Relaxed structures: In0.5625Ga0.4375As/Al0.625Ga0.375As0.4375Sb0.5625 on InP(001)

Each layer is strained to the substrate's lattice, and an alloy is one quasirandom cell.

A superlattice of the two layers (Al17As34Ga18In13Sb14), relaxed in r2SCAN:
96
Lattice="8.3226 0 0 0 8.3226 0 0 0 35.6179" pbc="T T T"
Ga 4.146 4.248 0.736
In 0 4.189 0.789
In 4.154 8.233 0.774
In 8.318 8.289 0.852
As 6.131 4.183 2.235
As 2.182 4.264 2.214
As 2.096 8.218 2.382
As 6.214 8.319 2.408
In 2.107 2.136 3.745
Ga 6.195 2.145 3.693
Ga 2.096 6.182 3.728
Ga 6.219 6.191 3.699
As 8.195 2.188 5.141
As 8.31 6.137 5.057
As 4.167 6.15 5.089
As 4.276 2.18 5.207
Ga 4.199 4.205 6.586
Ga 8.277 4.195 6.567
In 4.199 8.288 6.603
In 8.274 8.295 6.586
As 2.076 4.167 7.884
As 6.242 4.266 8.005
As 2.083 0.013 8.098
As 6.23 8.222 8.217
In 6.226 2.145 9.574
In 2.107 2.158 9.577
In 2.104 6.183 9.567
Ga 6.231 6.18 9.561
As 8.213 6.21 10.979
As 0 2.099 11.106
As 4.283 6.125 11.07
As 4.174 2.206 11.194
Ga 4.221 4.204 12.626
In 8.276 4.199 12.627
In 4.219 8.291 12.578
In 8.267 8.274 12.58
As 2.182 4.28 13.999
As 2.082 8.207 14.062
As 6.243 0.005 14.245
As 6.156 4.164 14.186
In 2.086 2.1 15.454
Ga 2.113 6.225 15.483
Ga 6.23 2.096 15.596
Ga 6.225 6.233 15.576
As 0.051 6.216 16.884
As 4.126 6.239 16.926
As 4.202 2.084 16.996
As 8.278 2.099 17.002
Al 0.087 4.197 18.331
Al 4.088 4.175 18.318
Al 0.101 8.28 18.273
Ga 4.092 8.307 18.299
As 2.092 8.301 19.744
As 2.097 4.183 19.769
Sb 6.238 4.204 19.846
Sb 6.246 8.271 19.773
Al 2.092 2.073 21.098
Al 2.157 6.249 21.19
Al 6.249 2.043 21.323
Al 6.129 6.274 21.454
Sb 0.076 2.041 22.804
Sb 4.103 2.057 22.803
Sb 0.055 6.27 22.818
As 4.072 6.27 22.78
Ga 4.125 4.272 24.227
Al 0.009 4.15 24.345
Ga 4.051 8.217 24.32
Ga 0.119 8.32 24.44
Sb 2.114 4.185 25.87
Sb 6.188 4.2 25.861
As 2.124 8.277 25.861
Sb 6.212 8.287 25.851
Ga 2.181 1.973 27.264
Ga 6.118 2.073 27.39
Al 2.095 6.34 27.383
Al 6.242 6.254 27.52
Sb 0.042 2.056 28.805
As 4.094 2.056 28.796
As 0.064 6.274 28.817
As 4.113 6.266 28.806
Al 4.04 4.162 30.139
Ga 4.083 0.002 30.195
Al 0.142 4.279 30.257
Al 0.117 8.211 30.33
Sb 6.212 4.19 31.645
As 2.136 4.197 31.704
As 2.153 8.285 31.737
Sb 6.194 8.287 31.736
Al 2.12 2.09 33.044
Al 6.229 2.107 33.23
Al 2.224 6.227 33.17
Al 6.067 6.205 33.322
Sb 0.014 6.258 34.616
Sb 0.064 2.061 34.675
Sb 4.12 2.161 34.77
As 4.113 6.153 34.781
